Relaxed point defects in Zr2InN (P63/mmc)

Each is one defect in a periodic cell, named by the atoms that it adds and removes. Nearby atoms may have rearranged, and its site needn't be the most stable one. Unless it was free, the lattice is the bulk crystal's, which may come from another functional.

One interstitial Ga atom (GaIn18N18Zr36), relaxed in r2SCAN with the lattice free:
73
Lattice="4.9632 8.5965 0 4.9632 -8.5965 0 0 0 -14.881" pbc="T T T"
N 0.002 -0.001 -14.864
N 3.296 0.007 -14.855
N 6.633 0.007 -14.855
N 1.656 2.848 -14.855
N 8.274 2.848 -14.855
N 4.965 2.864 -14.852
N 3.325 5.738 -14.855
N 6.605 5.738 -14.855
Zr 4.965 -4.743 -13.677
Zr 3.34 -1.929 -13.677
Zr 6.59 -1.929 -13.677
Zr 4.965 0.953 -13.616
Zr 3.31 3.82 -13.616
Zr 6.62 3.82 -13.616
Zr 1.628 0.938 -13.522
Zr 8.302 0.938 -13.522
Zr 4.965 6.717 -13.522
In 4.965 -6.159 -11.138
In 3.278 -3.84 -11.138
In 6.651 -3.84 -11.138
In 2.114 -1.221 -11.138
In 7.816 -1.221 -11.138
In 4.965 -0.92 -11.138
Ga 0.002 -0.001 -11.138
In 3.37 1.944 -11.138
In 6.559 1.944 -11.138
In 4.965 4.706 -11.138
Zr 1.628 0.938 -8.754
Zr 8.302 0.938 -8.754
Zr 4.965 6.717 -8.754
Zr 4.965 0.953 -8.659
Zr 3.31 3.82 -8.659
Zr 6.62 3.82 -8.659
Zr 4.965 -4.743 -8.598
Zr 3.34 -1.929 -8.598
Zr 6.59 -1.929 -8.598
N 0.002 -0.001 -7.411
N 3.296 0.007 -7.42
N 6.633 0.007 -7.42
N 1.656 2.848 -7.42
N 8.274 2.848 -7.42
N 4.965 2.864 -7.424
N 3.325 5.738 -7.42
N 6.605 5.738 -7.42
N 4.965 -2.867 -7.341
Zr 4.965 -6.697 -6.187
Zr 1.647 -0.951 -6.187
Zr 8.282 -0.951 -6.187
Zr 3.307 1.907 -6.181
Zr 6.623 1.907 -6.181
Zr 4.965 4.779 -6.181
Zr 3.299 -3.828 -6.146
Zr 6.631 -3.828 -6.146
Zr 4.965 -0.943 -6.146
In 4.965 -4.784 -3.697
In 3.304 -1.908 -3.697
In 6.625 -1.908 -3.697
In 1.649 0.95 -3.697
In 4.965 0.971 -3.697
In 8.28 0.95 -3.697
In 3.325 3.811 -3.697
In 6.604 3.811 -3.697
In 4.965 6.693 -3.697
Zr 4.965 -6.697 -1.207
Zr 3.299 -3.828 -1.248
Zr 6.631 -3.828 -1.248
Zr 1.647 -0.951 -1.207
Zr 8.282 -0.951 -1.207
Zr 4.965 -0.943 -1.248
Zr 3.307 1.907 -1.213
Zr 6.623 1.907 -1.213
Zr 4.965 4.779 -1.213
N 4.965 -2.867 -0.053
